Relaxed structures: I-43d Cu15Si4(110) on Im-3m W(110)

1 cell of Cu15Si4(110) on 9 of W(110), with [1-1-1] along [1-15]; the film is strained by −1.2% and −1.2% in the plane and +1.4% along its normal. The learned potential PET-MAD placed the film on the substrate, for up to three pairs of terminations. DFT then relaxed up to 6 Å on each side of the interface, with the rest of the substrate held and the rest of the film rigid, and the same atoms of each slab alone.

The interface (60 Cu, 16 Si and 54 W atoms), relaxed in r2SCAN+rVV10:
130
Lattice="-2.7356 -7.7376 0 8.2069 0 0 0 0 40.32" pbc="T T F"
W -1.823 -6.445 7.421
W 0.913 -6.445 7.421
W 3.648 -6.445 7.421
W 0.001 -3.866 7.421
W 2.737 -3.866 7.421
W 5.472 -3.866 7.421
W 1.825 -1.287 7.421
W 4.56 -1.287 7.421
W 7.296 -1.287 7.421
W -2.734 -7.736 9.572
W 0.001 -7.736 9.572
W 2.737 -7.736 9.572
W -0.911 -5.157 9.572
W 1.825 -5.157 9.572
W 4.561 -5.157 9.572
W 0.913 -2.578 9.572
W 3.649 -2.578 9.572
W 6.384 -2.578 9.572
W -1.824 -6.448 11.8
W 0.912 -6.448 11.8
W 3.647 -6.448 11.8
W 0 -3.869 11.8
W 2.736 -3.869 11.8
W 5.471 -3.869 11.8
W 1.824 -1.29 11.8
W 4.559 -1.29 11.8
W 7.295 -1.29 11.8
W 0.005 -7.733 14.031
W 2.729 -7.734 14.042
W -0.912 -5.151 14.038
W 1.826 -5.154 14.03
W 4.561 -5.159 14.028
W 0.91 -2.568 14.031
W 3.653 -2.576 14.042
W 6.376 -2.572 14.027
W 0.004 0.001 14.036
W 0.004 -3.862 16.236
W -1.804 -6.442 16.252
W 0.923 -6.448 16.286
W 3.629 -6.448 16.253
W 2.754 -3.857 16.259
W 5.466 -3.855 16.28
W 1.85 -1.283 16.266
W 4.546 -1.274 16.322
W 7.269 -1.276 16.254
W 4.579 -5.203 18.378
W 1.849 -5.1 18.425
W 0.918 -2.604 18.373
W 6.364 -2.522 18.432
W 8.19 0 18.387
W -0.869 -5.106 18.501
W 2.734 -0.031 18.523
W 2.724 -7.681 18.69
W 3.64 -2.585 18.699
Si -1.669 -6.537 20.406
Cu 5.572 -4.181 20.448
Cu 0.889 -6.213 20.49
Cu -0.483 -3.078 20.545
Cu 1.145 -1.233 20.473
Cu 3.337 -5.425 20.599
Cu 1.856 -3.539 20.778
Cu 5.608 -1.73 20.831
Cu 4.582 -7.72 20.913
Cu 3.409 -0.917 21.056
Si 2.575 -7.213 21.868
Cu -0.692 -5.058 21.881
Si 3.932 -3.236 21.861
Cu 4.934 -5.578 22.466
Cu 1.199 -0.035 22.532
Si -0.062 -2.034 22.572
Cu 6.148 -3.333 22.737
Cu 0.607 -6.734 22.94
Cu 2.405 -4.883 22.916
Cu 2.205 -2.318 23.312
Cu 4.572 -1.241 23.296
Cu 7.064 -0.024 23.468
Cu -1.446 -5.987 24.035
Cu 0.215 -3.957 23.977
Cu 4.248 -3.408 24.36
Cu 2.321 -6.84 24.592
Cu 6.604 -2.105 24.675
Si 2.765 -0.251 24.825
Cu 0.62 -1.189 24.892
Cu 4.434 -5.743 25.041
Si 2.275 -4.397 25.327
Si 6.36 -4.282 25.465
Cu 0.31 -5.747 25.776
Cu 4.691 -1.185 25.922
Si 6.844 -0.172 26.034
Cu -1.82 -6.799 26.28
Cu 2.481 -2.162 26.272
Cu 0.305 -3.404 26.462
Cu 4.401 -3.992 26.796
Cu 2.487 -6.21 26.961
Cu 6.384 -2.44 27.143
Cu 3.035 -0.019 27.324
Cu 0.304 -1.094 27.49
Cu -1.62 -4.773 27.822
Cu 4.698 -6.408 27.963
Cu 2.294 -3.902 27.996
Si 4.115 -2.112 28.216
Cu 5.755 -0.421 28.306
Cu 0.581 -5.554 28.472
Si -0.013 -3.117 28.8
Si -1.362 -7 28.902
Cu 1.982 -1.692 29.129
Cu 4.453 -4.277 29.319
Si 2.727 -5.949 29.41
Cu 0.861 -7.718 29.748
Cu 6.104 -2.523 29.737
Cu -0.166 -0.943 29.942
Cu -1.016 -4.901 30.236
Cu 5.069 -6.324 30.43
Cu 1.566 -3.888 30.351
Cu 3.825 -2.324 30.646
Cu 5.813 -0.14 30.733
Cu -1.065 -7.182 31.474
Cu 1.183 -6.059 31.532
Cu 3.366 -4.989 31.619
Cu -0.459 -2.846 31.63
Si 5.508 -3.964 31.735
Cu 1.669 -1.793 31.974
Si 3.696 -0.541 32.3
Si 7.77 -0.51 32.306
Cu 5.709 -1.784 32.547
Cu -0.698 -5.008 32.71
Si 1.463 -4.036 32.8
Cu 5.258 -6.008 32.879
Cu 3 -7.073 32.988
Cu 3.58 -2.966 32.979

The strained slab of I-43d Cu15Si4(110) alone (60 Cu and 16 Si atoms), relaxed in r2SCAN+rVV10:
76
Lattice="-2.7356 -7.7376 0 8.2069 0 0 0 0 25.92" pbc="T T F"
Cu 1.694 -0.323 6.511
Cu -0.165 -2.169 6.7
Cu 0.814 -6.375 6.843
Cu 6.145 -3.867 7.02
Cu 2.695 -4.801 7.152
Cu 3.893 -0.954 7.326
Cu 5.023 -7.629 7.543
Cu 2.023 -2.505 7.592
Si -1.355 -6.033 7.734
Cu 0.294 -4.25 7.933
Cu 6.096 -1.618 8.102
Si 2.721 -6.988 8.164
Si 4.17 -3.125 8.284
Cu 4.687 -5.46 8.563
Cu 1.694 -0.404 8.982
Si -0.002 -2.075 9.089
Cu 0.598 -6.35 9.338
Cu 6.389 -3.863 9.371
Cu 2.541 -4.795 9.525
Cu 4.36 -1.064 9.747
Cu 4.388 -7.648 9.896
Cu 2.256 -2.44 10.142
Cu -1.645 -6.17 10.259
Cu 0.316 -3.974 10.468
Cu 4.405 -3.364 10.737
Cu 2.294 -6.8 10.977
Cu 6.553 -2.063 10.97
Cu 0.57 -1.121 11.339
Si 2.738 -0.135 11.252
Cu 4.406 -5.696 11.467
Si 2.317 -4.343 11.841
Si 6.413 -4.332 11.844
Cu 0.303 -5.7 12.17
Cu 4.684 -1.138 12.316
Si 6.837 -0.124 12.428
Cu -1.827 -6.752 12.674
Cu 2.474 -2.115 12.666
Cu 0.298 -3.357 12.856
Cu 4.394 -3.945 13.19
Cu 2.48 -6.163 13.355
Cu 6.377 -2.393 13.538
Cu 0.292 -7.71 13.718
Cu 0.297 -1.047 13.884
Cu -1.627 -4.726 14.216
Cu 4.691 -6.361 14.357
Cu 2.287 -3.854 14.39
Si 4.108 -2.065 14.611
Cu 5.748 -0.374 14.7
Cu 0.574 -5.507 14.866
Si -0.02 -3.069 15.194
Si -1.369 -6.953 15.296
Cu 1.975 -1.645 15.523
Cu 4.446 -4.23 15.713
Si 2.72 -5.902 15.804
Cu 0.854 -7.671 16.142
Cu 6.097 -2.476 16.131
Cu -0.173 -0.896 16.336
Cu -1.023 -4.854 16.63
Cu 1.558 -3.841 16.745
Cu 5.062 -6.277 16.824
Cu 3.818 -2.277 17.04
Cu 5.806 -0.093 17.127
Cu -1.072 -7.135 17.868
Cu 1.176 -6.012 17.926
Cu 3.359 -4.941 18.013
Cu -0.466 -2.799 18.024
Si 5.501 -3.917 18.129
Cu 1.662 -1.746 18.368
Si 3.689 -0.494 18.694
Si 7.763 -0.463 18.7
Cu 5.702 -1.737 18.941
Cu -0.705 -4.961 19.104
Si 1.456 -3.989 19.194
Cu 5.251 -5.961 19.273
Cu 2.993 -7.026 19.382
Cu 3.572 -2.919 19.373

The interface (60 Cu, 16 Si and 54 W atoms), relaxed in r2SCAN+rVV10:
130
Lattice="-2.7356 -7.7376 0 8.2069 0 0 0 0 40.32" pbc="T T F"
W -1.823 -6.445 7.278
W 0.913 -6.445 7.278
W 3.648 -6.445 7.278
W 0.001 -3.866 7.278
W 2.737 -3.866 7.278
W 5.472 -3.866 7.278
W 1.825 -1.287 7.278
W 4.56 -1.287 7.278
W 7.296 -1.287 7.278
W -2.734 -7.736 9.429
W 0.001 -7.736 9.429
W 2.737 -7.736 9.429
W -0.911 -5.157 9.429
W 1.825 -5.157 9.429
W 4.561 -5.157 9.429
W 0.913 -2.578 9.429
W 3.649 -2.578 9.429
W 6.384 -2.578 9.429
W -1.824 -6.448 11.657
W 0.912 -6.448 11.657
W 3.647 -6.448 11.657
W 0 -3.869 11.657
W 2.736 -3.869 11.657
W 5.471 -3.869 11.657
W 1.824 -1.29 11.657
W 4.559 -1.29 11.657
W 7.295 -1.29 11.657
W -0.002 -7.735 13.895
W -0.921 -5.152 13.888
W 1.824 -5.154 13.887
W 4.565 -5.158 13.899
W 0.917 -2.579 13.889
W 3.655 -2.581 13.892
W 6.376 -2.578 13.902
W 0 -0.005 13.889
W 5.474 0 13.891
W -1.839 -6.44 16.132
W 0.904 -6.449 16.087
W 3.671 -6.441 16.118
W -0.027 -3.867 16.103
W 2.765 -3.873 16.113
W 1.844 -1.29 16.108
W 4.57 -1.292 16.149
W 7.282 -1.302 16.125
W 5.459 -3.855 16.188
W 1.836 -5.179 18.212
W 0.918 -2.627 18.236
W 0.019 -7.686 18.342
W 2.754 -7.683 18.267
W -0.952 -5.128 18.284
W 0.013 -0.051 18.279
W 3.648 -2.568 18.387
W 4.552 -5.17 18.579
W 6.385 -2.542 18.575
Cu 1.921 -1.466 20.237
Si -1.782 -6.735 20.344
Cu 0.457 -5.755 20.303
Cu 4.471 -0.91 20.375
Cu 4.096 -7.694 20.494
Cu 2.395 -4.131 20.462
Si 0.179 -3.108 20.608
Si 4.556 -3.2 20.723
Cu 6.516 -4.441 20.814
Si 2.235 -6.518 21.529
Cu 4.391 -5.435 21.493
Cu 0.044 -7.566 21.807
Cu 6.564 -2.152 21.803
Cu 0.442 -0.731 22.021
Cu 2.657 -2.533 22.304
Cu 0.526 -4.76 22.451
Cu -1.725 -6.186 22.762
Cu 4.609 -1.079 22.853
Cu 3.893 -7.354 23.003
Cu 4.83 -3.508 23.149
Cu 2.824 -4.937 23.403
Cu 0.471 -2.555 23.522
Cu 1.209 -6.716 23.89
Si 2.234 -0.75 23.868
Cu -1.256 -4.15 24.106
Si 6.36 -1.773 24.293
Si 4.923 -5.585 24.405
Cu 0.068 -0.309 24.692
Cu 2.63 -2.917 24.832
Si 0.894 -4.585 24.961
Cu -0.951 -6.383 25.159
Cu 4.19 -1.111 25.29
Cu 3.345 -7.272 25.404
Cu 5.255 -3.578 25.729
Cu -0.222 -2.514 25.894
Cu 3.132 -4.931 26.077
Cu 1.965 -0.966 26.257
Cu 1.153 -6.487 26.423
Cu 5.264 -5.899 26.756
Cu -0.776 -4.662 26.948
Cu 5.866 -1.551 26.939
Si 3.584 -2.668 27.184
Cu 1.429 -3.681 27.298
Cu 8.001 -0.508 27.446
Si -0.924 -6.879 27.813
Si 3.179 -6.879 27.777
Cu 3.889 -0.509 28.145
Cu 5.518 -3.657 28.275
Si -0.515 -2.674 28.362
Cu 3.309 -4.628 28.631
Cu 1.773 -1.595 28.627
Cu 1.155 -5.919 28.877
Cu 5.27 -6.512 29.15
Cu 6.035 -0.972 29.343
Cu -0.984 -4.965 29.444
Cu 3.853 -2.481 29.719
Cu 1.122 -3.595 29.855
Cu -0.72 -7.322 30.098
Cu 3.137 -6.41 30.258
Cu 0.076 -1.151 30.28
Si 4.958 -4.616 30.528
Cu 6.635 -2.942 30.611
Cu 4.165 -0.273 31.03
Si 0.918 -5.67 31.316
Si 2.205 -1.796 31.434
Cu 2.845 -4.166 31.506
Cu 5.25 -6.792 31.71
Si 6.332 -0.823 31.861
Cu -1.239 -5.054 31.972
Cu 4.499 -2.422 32.085
Cu 0.634 -3.501 32.273
Cu -0.548 -7.346 32.468
Cu 2.87 -6.411 32.611
Cu 0.294 -1.179 32.768
Cu 4.775 -4.699 32.921
Cu 6.65 -2.86 33.084

The strained slab of I-43d Cu15Si4(110) alone (60 Cu and 16 Si atoms), relaxed in r2SCAN+rVV10:
76
Lattice="-2.7356 -7.7376 0 8.2069 0 0 0 0 25.92" pbc="T T F"
Cu 0.312 -5.464 6.523
Cu 2.435 -1.817 6.519
Cu 4.699 -0.756 6.638
Si -1.798 -6.552 6.723
Cu 4.236 -7.49 6.793
Cu 2.433 -4.26 6.979
Si 0.414 -3.038 7.209
Si 4.486 -2.991 7.196
Cu 6.612 -4.278 7.518
Si 2.25 -6.45 7.757
Cu 0.09 -7.461 7.913
Cu 4.486 -5.323 7.852
Cu 6.586 -1.933 8.036
Cu 0.636 -0.818 8.005
Cu 2.548 -2.614 8.782
Cu 0.538 -4.84 8.858
Cu 4.523 -1.074 9.087
Cu -1.738 -6.367 9.153
Cu 3.932 -7.381 9.273
Cu 4.782 -3.426 9.566
Cu 2.842 -4.993 9.744
Cu 0.316 -2.492 9.752
Si 2.199 -0.697 10.101
Cu 1.217 -6.764 10.19
Cu -1.291 -4.184 10.386
Si 6.31 -1.742 10.6
Si 4.922 -5.583 10.721
Cu 0.047 -0.316 11.039
Cu 2.472 -2.906 11.212
Si 0.855 -4.609 11.275
Cu -0.961 -6.394 11.503
Cu 4.16 -1.154 11.564
Cu 3.319 -7.263 11.699
Cu 5.244 -3.571 12.029
Cu -0.234 -2.506 12.194
Cu 3.12 -4.924 12.376
Cu 1.953 -0.959 12.557
Cu 1.142 -6.48 12.723
Cu 5.252 -5.892 13.055
Cu -0.788 -4.655 13.248
Cu 5.854 -1.544 13.238
Si 3.572 -2.66 13.484
Cu 1.417 -3.673 13.598
Cu 7.989 -0.501 13.745
Si -0.936 -6.871 14.112
Si 3.167 -6.871 14.077
Cu 3.877 -0.501 14.444
Cu 5.506 -3.65 14.575
Si -0.527 -2.667 14.662
Cu 3.297 -4.621 14.93
Cu 1.761 -1.588 14.927
Cu 1.143 -5.912 15.176
Cu 5.258 -6.505 15.449
Cu 6.023 -0.965 15.642
Cu -0.996 -4.958 15.744
Cu 3.842 -2.474 16.019
Cu 1.11 -3.588 16.155
Cu -0.732 -7.315 16.397
Cu 3.125 -6.403 16.557
Cu 0.064 -1.144 16.579
Si 4.946 -4.609 16.827
Cu 6.623 -2.935 16.91
Cu 4.153 -0.266 17.329
Si 0.906 -5.663 17.616
Si 2.193 -1.789 17.734
Cu 2.834 -4.159 17.805
Cu 5.238 -6.785 18.01
Si 6.32 -0.816 18.16
Cu -1.251 -5.047 18.271
Cu 4.487 -2.414 18.384
Cu 0.622 -3.494 18.573
Cu -0.56 -7.339 18.767
Cu 2.858 -6.404 18.911
Cu 0.282 -1.172 19.067
Cu 4.763 -4.692 19.22
Cu 6.638 -2.853 19.383

The interface (60 Cu, 16 Si and 54 W atoms), relaxed in r2SCAN+rVV10:
130
Lattice="-2.7356 -7.7376 0 8.2069 0 0 0 0 40.32" pbc="T T F"
W -1.823 -6.445 7.26
W 0.913 -6.445 7.26
W 3.648 -6.445 7.26
W 0.001 -3.866 7.26
W 2.737 -3.866 7.26
W 5.472 -3.866 7.26
W 1.825 -1.287 7.26
W 4.56 -1.287 7.26
W 7.296 -1.287 7.26
W -2.734 -7.736 9.411
W 0.001 -7.736 9.411
W 2.737 -7.736 9.411
W -0.911 -5.157 9.411
W 1.825 -5.157 9.411
W 4.561 -5.157 9.411
W 0.913 -2.578 9.411
W 3.649 -2.578 9.411
W 6.384 -2.578 9.411
W -1.824 -6.448 11.639
W 0.912 -6.448 11.639
W 3.647 -6.448 11.639
W 0 -3.869 11.639
W 2.736 -3.869 11.639
W 5.471 -3.869 11.639
W 1.824 -1.29 11.639
W 4.559 -1.29 11.639
W 7.295 -1.29 11.639
W -0.916 -5.156 13.87
W 1.829 -5.163 13.872
W 4.561 -5.161 13.876
W 0.92 -2.584 13.879
W 3.645 -2.58 13.878
W 6.381 -2.581 13.874
W 0.004 -0.01 13.872
W 2.732 -0.001 13.876
W 5.477 -0.005 13.874
W -1.831 -6.455 16.103
W 0.917 -6.455 16.073
W 3.678 -6.451 16.103
W 0.002 -3.872 16.094
W 2.749 -3.878 16.128
W 5.447 -3.873 16.117
W 1.831 -1.305 16.146
W 4.548 -1.293 16.105
W 7.303 -1.309 16.108
W 2.786 -7.735 18.239
W -0.938 -5.161 18.236
W 1.867 -5.213 18.237
W 0.051 -7.644 18.335
W 6.316 -2.636 18.283
W 0.026 -0.023 18.311
W 0.881 -2.679 18.362
W 3.628 -2.516 18.415
W 4.579 -5.119 18.504
Cu 7.258 -1.462 20.221
Cu 1.845 -1.257 20.245
Cu 3.952 -6.907 20.447
Si -1.792 -6.545 20.384
Cu 0.443 -5.468 20.392
Cu 2.55 -4.022 20.414
Cu 4.414 -0.614 20.428
Cu 6.567 -4.173 20.664
Si 4.65 -2.88 20.831
Si 0.488 -3.002 21.169
Si 2.139 -6.27 21.762
Cu 4.409 -5 21.803
Cu -0.027 -7.362 21.914
Cu 0.387 -0.596 22.116
Cu 2.633 -2.354 22.326
Cu 6.602 -2.338 22.32
Cu 0.314 -4.785 22.71
Cu -1.856 -6.083 22.892
Cu 4.63 -0.888 22.861
Cu 3.882 -7.13 23.098
Cu 4.623 -3.226 23.506
Cu 2.696 -4.738 23.602
Cu 0.5 -2.467 23.678
Si 2.187 -0.613 23.99
Cu 1.194 -6.616 24.08
Cu -1.358 -3.991 24.292
Si 6.284 -1.572 24.534
Si 4.852 -5.412 24.564
Cu 0.013 -0.173 24.81
Cu 2.529 -2.752 25.044
Si 0.804 -4.447 25.169
Cu -1.006 -6.228 25.299
Cu 4.134 -0.985 25.401
Cu 3.277 -7.098 25.574
Cu 5.201 -3.418 25.908
Cu -0.276 -2.353 26.073
Cu 3.077 -4.771 26.255
Cu 1.911 -0.806 26.436
Cu 1.099 -6.327 26.602
Cu 5.21 -5.739 26.934
Cu -0.831 -4.502 27.127
Cu 5.812 -1.391 27.117
Si 3.53 -2.507 27.363
Cu 1.374 -3.52 27.477
Cu 7.946 -0.348 27.624
Si -0.974 -6.718 27.938
Si 3.127 -6.727 27.943
Cu 3.841 -0.351 28.327
Cu 5.465 -3.484 28.475
Si -0.568 -2.518 28.55
Cu 3.27 -4.488 28.806
Cu 1.711 -1.431 28.768
Cu 1.1 -5.767 29.052
Cu 5.232 -6.332 29.328
Cu 5.978 -0.848 29.518
Cu -1.022 -4.789 29.628
Cu 3.742 -2.327 29.892
Cu 1.129 -3.448 29.983
Cu -0.743 -7.187 30.233
Cu 3.071 -6.28 30.427
Cu 0.045 -1.015 30.443
Si 4.89 -4.43 30.724
Cu 6.615 -2.784 30.876
Cu 4.105 -0.163 31.251
Si 0.816 -5.509 31.501
Cu 2.74 -4.022 31.74
Si 2.189 -1.643 31.684
Cu 5.179 -6.65 31.834
Si 6.299 -0.702 32.004
Cu -1.369 -4.884 32.141
Cu 4.571 -2.382 32.205
Cu 0.452 -3.267 32.29
Cu -0.608 -7.146 32.626
Cu 2.731 -6.335 32.773
Cu 0.256 -0.965 32.912
Cu 4.6 -4.7 33.103

The strained slab of I-43d Cu15Si4(110) alone (60 Cu and 16 Si atoms), relaxed in r2SCAN+rVV10:
76
Lattice="-2.7356 -7.7376 0 8.2069 0 0 0 0 26.88" pbc="T T F"
Cu 6.525 -2.134 6.86
Cu 0.253 -5.43 7.266
Cu 2.337 -1.702 7.254
Cu 4.61 -0.655 7.333
Si -1.865 -6.53 7.494
Cu 4.172 -7.514 7.583
Cu 2.357 -4.164 7.747
Si 0.343 -2.952 7.896
Si 4.443 -2.912 7.874
Cu 6.54 -4.234 8.216
Si 2.202 -6.372 8.523
Cu 4.41 -5.267 8.547
Cu 0.044 -7.396 8.681
Cu 0.591 -0.748 8.834
Cu 6.64 -1.948 9.194
Cu 2.574 -2.462 9.495
Cu 0.47 -4.739 9.583
Cu 4.522 -0.945 9.841
Cu -1.779 -6.244 9.916
Cu 3.896 -7.232 10.065
Cu 4.765 -3.342 10.264
Cu 2.796 -4.852 10.488
Cu 0.417 -2.432 10.588
Cu 1.182 -6.633 10.945
Si 2.175 -0.587 10.884
Cu -1.316 -4.042 11.152
Si 4.881 -5.45 11.492
Si 6.269 -1.604 11.478
Cu 0.026 -0.195 11.8
Si 0.839 -4.476 12.036
Cu 2.522 -2.789 11.966
Cu -0.988 -6.259 12.265
Cu 4.128 -0.993 12.339
Cu 3.291 -7.127 12.475
Cu 5.215 -3.447 12.81
Cu -0.263 -2.382 12.975
Cu 3.091 -4.8 13.157
Cu 1.925 -0.835 13.338
Cu 1.113 -6.356 13.504
Cu 5.223 -5.768 13.836
Cu -0.817 -4.531 14.029
Cu 5.825 -1.42 14.019
Si 3.543 -2.537 14.265
Cu 1.388 -3.549 14.379
Cu 7.96 -0.377 14.526
Si 3.14 -6.756 14.845
Si -0.96 -6.747 14.84
Cu 3.855 -0.38 15.228
Cu 5.479 -3.513 15.377
Si -0.555 -2.547 15.452
Cu 3.283 -4.517 15.707
Cu 1.724 -1.46 15.67
Cu 1.113 -5.796 15.954
Cu 5.246 -6.361 16.23
Cu 5.991 -0.877 16.42
Cu -1.009 -4.819 16.53
Cu 3.756 -2.356 16.793
Cu 1.143 -3.477 16.884
Cu -0.73 -7.216 17.134
Cu 3.085 -6.309 17.329
Cu 0.059 -1.044 17.345
Si 4.903 -4.459 17.626
Cu 6.629 -2.813 17.778
Cu 4.119 -0.192 18.153
Si 0.829 -5.538 18.402
Cu 2.753 -4.051 18.642
Si 2.202 -1.672 18.586
Cu 5.192 -6.679 18.735
Si 6.312 -0.731 18.905
Cu -1.355 -4.913 19.043
Cu 4.584 -2.411 19.107
Cu 0.466 -3.296 19.192
Cu -0.594 -7.175 19.528
Cu 2.745 -6.365 19.675
Cu 0.269 -0.994 19.813
Cu 4.614 -4.729 20.005
